Relaxed structures: C2/m BaBiO3(001) on 4H SiC(0001)A

2 cells of BaBiO3(001) on 8 of SiC(0001)A, with [010] along [11-20]; the film is strained by +0.3% and +0.2% in the plane and −0.2% along its normal. The learned potential PET-MAD placed the film on the substrate, for up to three pairs of terminations. DFT then relaxed up to 6 Å on each side of the interface, with the rest of the substrate held and the rest of the film rigid, and the same atoms of each slab alone.

The interface (20 Ba, 20 Bi, 80 C, 60 O and 80 Si atoms), relaxed in r2SCAN+rVV10:
260
Lattice="6.1479 0 0 0 10.6485 0 0 0 64" pbc="T T F"
Si 3.072 1.773 6.824
Si 6.146 7.097 6.824
C 4.512 0.941 7.749
C 3.071 3.441 7.746
C 1.438 6.265 7.749
C 6.145 8.765 7.746
C 1.63 0.942 7.751
C 4.704 6.266 7.751
C 6.144 3.549 7.885
C 3.07 8.873 7.885
Si 6.145 -0.001 8.095
Si 3.071 5.324 8.095
Si 1.448 2.712 8.442
Si 4.692 2.71 8.444
Si 6.145 5.225 8.444
Si 1.619 8.034 8.444
Si 4.522 8.036 8.442
Si 3.071 10.549 8.444
C 6.147 -0.001 10.15
C 3.073 5.324 10.15
C 3.073 0.009 10.322
C 1.545 2.656 10.321
C 4.6 2.656 10.321
C 6.147 5.333 10.322
C 1.526 7.98 10.321
C 4.619 7.981 10.321
Si 3.073 1.773 10.921
Si 6.147 1.761 10.888
Si 1.548 4.443 10.888
Si 4.598 4.443 10.888
Si -0.001 7.098 10.921
Si 3.073 7.085 10.888
Si 1.524 9.767 10.888
Si 4.622 9.767 10.888
C 0 1.775 12.791
C 3.074 1.775 12.791
C 1.537 4.437 12.791
C 4.611 4.437 12.791
C 0 7.099 12.791
C 3.074 7.099 12.791
C 1.537 9.761 12.791
C 4.611 9.761 12.791
Si 0 0 13.414
Si 3.074 0 13.414
Si 1.537 2.662 13.414
Si 4.611 2.662 13.414
Si 0 5.324 13.414
Si 3.074 5.324 13.414
Si 1.537 7.986 13.414
Si 4.611 7.986 13.414
C 0 0 15.299
C 3.074 0 15.299
C 1.537 2.662 15.299
C 4.611 2.662 15.299
C 0 5.324 15.299
C 3.074 5.324 15.299
C 1.537 7.986 15.299
C 4.611 7.986 15.299
Si 1.537 0.887 15.93
Si 4.611 0.887 15.93
Si 0 3.549 15.93
Si 3.074 3.549 15.93
Si 1.537 6.212 15.93
Si 4.611 6.212 15.93
Si 0 8.874 15.93
Si 3.074 8.874 15.93
C 1.537 0.887 17.822
C 4.611 0.887 17.822
C 0 3.549 17.822
C 3.074 3.549 17.822
C 1.537 6.212 17.822
C 4.611 6.212 17.822
C 0 8.874 17.822
C 3.074 8.874 17.822
Si 0 0 18.445
Si 3.074 0 18.445
Si 1.537 2.662 18.445
Si 4.611 2.662 18.445
Si 0 5.324 18.445
Si 3.074 5.324 18.445
Si 1.537 7.986 18.445
Si 4.611 7.986 18.445
C 0 0 20.331
C 3.074 0 20.331
C 1.537 2.662 20.331
C 4.611 2.662 20.331
C 0 5.324 20.331
C 3.074 5.324 20.331
C 1.537 7.986 20.331
C 4.611 7.986 20.331
Si 0 1.775 20.962
Si 3.074 1.775 20.962
Si 1.537 4.437 20.962
Si 4.611 4.437 20.962
Si 0 7.099 20.962
Si 3.074 7.099 20.962
Si 1.537 9.761 20.962
Si 4.611 9.761 20.962
C 0 1.775 22.853
C 3.074 1.775 22.853
C 1.537 4.437 22.853
C 4.611 4.437 22.853
C 0 7.099 22.853
C 3.074 7.099 22.853
C 1.537 9.761 22.853
C 4.611 9.761 22.853
Si 0 0 23.477
Si 3.074 0 23.477
Si 1.537 2.662 23.477
Si 4.611 2.662 23.477
Si 0 5.324 23.477
Si 3.074 5.324 23.477
Si 1.537 7.986 23.477
Si 4.611 7.986 23.477
C 0 0 25.362
C 3.074 0 25.362
C 1.537 2.662 25.362
C 4.611 2.662 25.362
C 0 5.324 25.362
C 3.074 5.324 25.362
C 1.537 7.986 25.362
C 4.611 7.986 25.362
Si 1.539 0.888 25.993
Si 4.608 0.887 25.992
Si 0.001 3.55 25.978
Si 3.075 3.552 25.988
Si 1.537 6.207 25.998
Si 4.611 6.214 25.989
Si 3.078 8.876 25.994
Si 6.146 8.873 25.999
C 1.544 0.895 27.882
C 4.606 0.887 27.891
C 0.007 3.549 27.859
C 3.087 3.555 27.868
C 1.54 6.207 27.896
C 4.618 6.217 27.868
C 0.002 8.873 27.911
C 3.083 8.879 27.924
Si 0 0.013 28.511
Si 3.075 0.006 28.535
Si 1.542 2.704 28.517
Si 4.629 2.678 28.476
Si 0.004 5.296 28.52
Si 3.081 5.316 28.53
Si 1.55 7.978 28.511
Si 4.611 7.978 28.533
C 0.141 0.124 30.357
C 1.536 2.697 30.356
C 4.645 2.661 30.373
C 6.009 5.305 30.378
C 3.211 5.362 30.356
C 1.559 7.988 30.427
C 3 0.061 30.506
C 4.588 7.859 30.513
Si 3.046 1.871 30.616
Si 0.034 7.023 30.647
Si 0.062 1.857 31.049
Si 4.553 4.378 31.121
Si 1.5 9.777 31.105
Si 3.025 6.993 31.164
Bi 4.715 9.833 31.643
O 6.136 1.693 32.639
O 4.537 4.335 32.72
O 1.27 9.72 32.686
O 3.087 7.06 32.759
O 4.202 9.983 33.622
Ba 2.379 1.528 33.838
Ba 5.68 6.369 33.831
O 1.189 4.051 34.16
Bi 5.58 3.063 34.62
Bi 2.442 8.443 34.713
O 4.068 7.457 35.609
O 0.699 1.72 35.881
O 1.014 7.202 35.948
O 3.788 1.929 36.08
O 5.24 4.692 36.091
Ba 2.489 4.889 36.132
Ba 5.3 10.217 36.135
O 2.432 9.938 36.338
Bi 5.439 6.609 37.306
Bi 2.279 1.251 37.367
O 2.274 3.357 38.276
O 5.348 8.681 38.276
Ba 5.335 3.004 38.628
Ba 2.261 8.328 38.628
O 0.669 0.574 38.834
O 3.743 5.898 38.834
O 3.841 0.584 38.851
O 0.767 5.909 38.851
Bi 2.266 4.781 39.855
Bi 5.34 10.105 39.855
O 0.79 3.672 40.883
O 3.765 3.651 40.855
O 0.691 8.976 40.855
O 3.864 8.997 40.883
Ba 2.272 1.233 41.08
Ba 5.346 6.557 41.08
O 5.324 0.878 41.433
O 2.25 6.202 41.433
Bi 5.34 2.982 42.375
Bi 2.266 8.306 42.375
O 5.348 5.083 43.319
O 2.274 10.408 43.319
Ba 2.261 4.73 43.671
Ba 5.335 10.054 43.671
O 0.767 2.311 43.895
O 3.743 2.3 43.878
O 0.669 7.624 43.878
O 3.841 7.635 43.895
Bi 2.266 1.183 44.898
Bi 5.34 6.507 44.898
O 0.79 0.074 45.927
O 3.765 0.053 45.898
O 0.691 5.378 45.898
O 3.864 5.399 45.927
Ba 5.346 2.959 46.124
Ba 2.272 8.283 46.124
O 2.25 2.604 46.477
O 5.324 7.928 46.477
Bi 2.266 4.708 47.419
Bi 5.34 10.032 47.419
O 5.348 1.485 48.363
O 2.274 6.81 48.363
Ba 2.261 1.132 48.715
Ba 5.335 6.456 48.715
O 0.669 4.026 48.922
O 3.841 4.037 48.938
O 0.767 9.361 48.938
O 3.743 9.35 48.922
Bi 5.34 2.909 49.942
Bi 2.266 8.233 49.942
O 0.691 1.78 50.942
O 3.765 7.104 50.942
O 3.864 1.801 50.97
O 0.79 7.125 50.97
Ba 2.272 4.685 51.167
Ba 5.346 10.009 51.167
O 5.324 4.33 51.52
O 2.25 9.655 51.52
Bi 2.258 1.083 52.45
Bi 5.286 6.43 52.505
O 5.266 8.512 53.4
O 2.145 3.254 53.461
Ba 5.366 2.848 53.651
O 0.627 0.444 53.928
O 3.653 5.746 53.911
Ba 2.138 8.098 53.861
O 3.864 0.516 53.956
O 0.598 5.696 54.238
Bi 5.279 9.974 54.958
Bi 2.222 4.575 55.065
O 3.813 3.186 55.833
O 0.618 8.958 55.908
O 3.717 8.996 55.863
O 0.769 3.166 56.006
Ba 2.191 0.565 56.153
Ba 5.059 6.75 56.177
O 2.54 5.846 56.566
O 5.325 0.811 56.679
Bi 5.283 2.777 57.233

The strained slab of C2/m BaBiO3(001) alone (20 Ba, 20 Bi and 60 O atoms), relaxed in r2SCAN+rVV10:
100
Lattice="6.1479 0 0 0 10.6485 0 0 0 38.4" pbc="T T F"
Bi 5.202 10.192 6.867
O 5.694 1.381 7.642
O 2.696 7.116 7.6
Ba 2.281 1.89 7.965
Ba 5.347 6.372 8.027
O 0.278 9.093 8.113
O 3.546 10.055 8.107
O 3.862 3.988 8.159
O 0.754 4.099 8.257
Bi 2.287 8.412 9.056
Bi 5.389 3.077 9.168
O 0.911 7.141 10.11
O 3.928 1.911 10.185
O 3.907 7.538 10.174
O 0.706 2.017 10.282
Ba 2.365 4.907 10.281
Ba 5.359 10.192 10.42
O 2.054 9.837 10.553
O 5.259 4.572 10.682
Bi 5.414 6.621 11.636
Bi 2.309 1.312 11.665
O 2.342 3.383 12.588
O 5.416 8.707 12.588
Ba 5.403 3.029 12.94
Ba 2.329 8.354 12.94
O 0.737 0.599 13.147
O 3.811 5.924 13.147
O 3.909 0.61 13.163
O 0.835 5.934 13.163
Bi 2.334 4.806 14.167
Bi 5.408 10.131 14.167
O 0.858 3.698 15.195
O 3.833 3.677 15.167
O 0.759 9.001 15.167
O 3.932 9.022 15.195
Ba 2.339 1.258 15.392
Ba 5.413 6.583 15.392
O 5.391 0.904 15.746
O 2.317 6.228 15.746
Bi 5.408 3.007 16.688
Bi 2.334 8.332 16.688
O 5.416 5.109 17.632
O 2.342 10.433 17.632
Ba 2.329 4.756 17.984
Ba 5.403 10.08 17.984
O 0.835 2.336 18.207
O 3.811 2.326 18.19
O 0.737 7.65 18.19
O 3.909 7.661 18.207
Bi 2.334 1.208 19.211
Bi 5.408 6.533 19.211
O 0.858 0.1 20.239
O 3.833 0.079 20.211
O 0.759 5.403 20.211
O 3.932 5.424 20.239
Ba 5.413 2.985 20.436
Ba 2.339 8.309 20.436
O 2.317 2.63 20.789
O 5.391 7.954 20.789
Bi 2.334 4.734 21.731
Bi 5.408 10.058 21.731
O 5.416 1.511 22.675
O 2.342 6.835 22.675
Ba 2.329 1.158 23.027
Ba 5.403 6.482 23.027
O 0.737 4.052 23.234
O 3.811 9.376 23.234
O 3.909 4.063 23.251
O 0.835 9.387 23.251
Bi 5.408 2.935 24.254
Bi 2.334 8.259 24.254
O 0.759 1.805 25.254
O 3.932 1.826 25.283
O 3.833 7.129 25.254
O 0.858 7.151 25.283
Ba 2.339 4.711 25.48
Ba 5.413 10.035 25.48
O 5.391 4.356 25.833
O 2.317 9.681 25.833
Bi 2.325 1.109 26.763
Bi 5.354 6.456 26.818
O 5.333 8.537 27.713
O 2.213 3.28 27.773
Ba 5.434 2.873 27.963
O 0.694 0.47 28.24
O 3.72 5.771 28.223
Ba 2.205 8.123 28.174
O 3.931 0.542 28.269
O 0.666 5.722 28.55
Bi 5.346 10 29.27
Bi 2.289 4.601 29.377
O 3.881 3.212 30.146
O 0.685 8.984 30.22
O 3.784 9.022 30.175
O 0.837 3.191 30.318
Ba 2.259 0.59 30.466
Ba 5.127 6.775 30.489
O 2.608 5.872 30.878
O 5.392 0.837 30.991
Bi 5.351 2.803 31.545
